Relaxed structures from a DFT study of a free-standing (010) film of 5 cation layers cut from antipolar orthorhombic (Pbca) ZrO2; indexed on a 10.1 × 5.3 × 5.1 Å cell, bare

They can include metastable forms, forms that only their symmetry keeps from distorting, and reference structures, such as a clean host or a free molecule. Many lattices were held, and may come from another functional. Learned potentials proposed many of the starting structures, and made any amorphous part.

A film (40 O and 20 Zr atoms), relaxed in r2SCAN+rVV10:
60
Lattice="5.0853 0 0 0 10.0684 0 0 0 26.6" pbc="T T F"
O 2.485 4.898 7
O 0.086 9.933 7.001
O 2.467 2.14 7.067
O 0.107 7.175 7.067
Zr 1.245 1.013 8.072
Zr 1.328 6.048 8.072
Zr 3.309 3.526 8.184
Zr 4.35 8.56 8.186
O 4.775 2.165 8.777
O 2.885 7.199 8.779
O 4.971 4.833 9.165
O 2.69 9.868 9.165
O 2.415 4.851 9.576
O 0.16 9.885 9.576
O 2.225 2.348 9.754
O 0.351 7.382 9.754
Zr 3.867 1.125 10.422
Zr 3.795 6.159 10.423
Zr 1.197 3.833 10.88
Zr 1.38 8.868 10.879
O 4.47 2.88 11.371
O 3.192 7.915 11.372
O 0.047 0.217 11.971
O 2.588 0.237 12.019
O 2.532 5.251 11.971
O 5.076 5.271 12.018
O 1.909 2.87 12.575
O 0.669 7.904 12.575
Zr 3.798 3.879 13.116
Zr 3.866 8.914 13.117
Zr 1.256 1.135 13.484
Zr 1.323 6.169 13.483
O 4.452 2.146 14.025
O 3.212 7.181 14.025
O 0.045 4.779 14.581
O 2.59 4.799 14.629
O 2.535 9.813 14.582
O 5.075 9.833 14.629
O 1.929 2.136 15.228
O 0.651 7.17 15.229
Zr 3.741 1.183 15.721
Zr 3.925 6.217 15.721
Zr 1.327 3.891 16.177
Zr 1.254 8.925 16.178
O 4.77 2.67 16.846
O 2.897 7.704 16.846
O 4.961 0.167 17.023
O 2.704 5.202 17.024
O 2.431 0.184 17.436
O 0.149 5.219 17.433
O 2.236 2.853 17.821
O 0.346 7.888 17.824
Zr 0.77 1.493 18.415
Zr 1.811 6.527 18.415
Zr 3.792 4.006 18.528
Zr 3.875 9.04 18.529
O 5.013 2.879 19.532
O 2.654 7.912 19.533
O 5.032 0.121 19.6
O 2.634 5.154 19.6

A film (40 O and 20 Zr atoms), relaxed in r2SCAN+rVV10:
60
Lattice="5.0853 0 0 0 10.0684 0 0 0 26.6" pbc="T T F"
O 4.924 5.005 6.99
O 2.686 10.04 6.988
O 2.21 2.829 7.256
O 0.316 7.863 7.257
Zr 3.786 3.792 8.021
Zr 3.825 8.827 8.019
Zr 1.581 1.206 8.176
Zr 0.944 6.24 8.177
O 4.706 2.109 8.61
O 2.906 7.143 8.609
O 2.42 4.851 9.314
O 0.105 9.884 9.314
O 4.976 4.835 9.506
O 2.635 9.869 9.505
O 2.137 2.225 9.939
O 0.391 7.258 9.94
Zr 3.926 1.15 10.475
Zr 3.685 6.185 10.475
Zr 1.232 3.867 10.845
Zr 1.294 8.901 10.845
O 4.492 2.898 11.361
O 3.12 7.933 11.36
O 0.063 0.22 11.897
O 2.464 5.255 11.897
O 2.611 0.256 12.114
O 5.001 5.29 12.114
O 1.896 2.911 12.623
O 0.63 7.945 12.623
Zr 3.777 3.876 13.139
Zr 3.834 8.91 13.14
Zr 1.274 1.158 13.501
Zr 1.252 6.192 13.501
O 4.445 2.157 14.023
O 3.166 7.191 14.023
O 0.003 4.778 14.639
O 2.55 4.829 14.616
O 2.521 9.813 14.639
O 5.06 9.864 14.616
O 1.924 2.15 15.24
O 0.601 7.184 15.24
Zr 3.729 1.189 15.73
Zr 3.88 6.223 15.73
Zr 1.294 3.903 16.189
Zr 1.23 8.936 16.189
O 4.75 2.674 16.859
O 2.859 7.709 16.859
O 4.936 0.169 17.031
O 2.673 5.203 17.031
O 2.404 0.193 17.457
O 0.119 5.227 17.456
O 2.21 2.86 17.838
O 0.314 7.894 17.838
Zr 0.745 1.5 18.428
Zr 1.778 6.534 18.429
Zr 3.764 4.012 18.544
Zr 3.845 9.046 18.544
O 4.987 2.885 19.546
O 2.621 7.92 19.546
O 5.003 0.129 19.611
O 2.608 5.164 19.612

A film (40 O and 20 Zr atoms), relaxed in r2SCAN+rVV10:
60
Lattice="5.0853 0 0 0 10.0684 0 0 0 26.7" pbc="T T F"
O 4.938 5.032 7.015
O 2.686 10.067 7.015
O 2.212 2.861 7.3
O 0.326 7.895 7.299
Zr 3.807 3.814 8.048
Zr 3.818 8.848 8.047
Zr 1.583 1.233 8.206
Zr 0.956 6.268 8.207
O 4.706 2.115 8.626
O 2.919 7.15 8.625
O 2.444 4.865 9.365
O 0.095 9.899 9.365
O 4.999 4.842 9.528
O 2.625 9.876 9.528
O 2.142 2.234 9.979
O 0.398 7.268 9.979
Zr 3.919 1.151 10.521
Zr 3.706 6.185 10.521
Zr 1.254 3.885 10.881
Zr 1.286 8.919 10.881
O 4.519 2.902 11.391
O 3.106 7.936 11.391
O 0.053 0.215 11.96
O 2.487 5.249 11.96
O 2.602 0.266 12.107
O 5.023 5.301 12.107
O 1.925 2.916 12.68
O 0.615 7.95 12.68
Zr 3.831 3.864 13.17
Zr 3.795 8.899 13.17
Zr 1.288 1.174 13.53
Zr 1.252 6.208 13.53
O 4.468 2.122 14.02
O 3.158 7.156 14.02
O 0.06 4.772 14.593
O 2.481 9.806 14.593
O 2.596 4.824 14.74
O 5.03 9.858 14.74
O 1.977 2.137 15.309
O 0.564 7.171 15.309
Zr 3.797 1.154 15.819
Zr 3.83 6.188 15.819
Zr 1.378 3.887 16.18
Zr 1.164 8.922 16.179
O 4.686 2.805 16.721
O 2.941 7.838 16.721
O 2.458 0.197 17.172
O 0.084 5.231 17.171
O 4.988 0.174 17.335
O 2.639 5.208 17.335
O 2.165 2.923 18.074
O 0.378 7.958 18.074
Zr 4.128 3.806 18.493
Zr 3.501 8.84 18.493
Zr 1.266 1.225 18.653
Zr 1.277 6.26 18.652
O 4.757 2.179 19.4
O 2.872 7.212 19.4
O 2.398 0.007 19.685
O 0.146 5.041 19.685
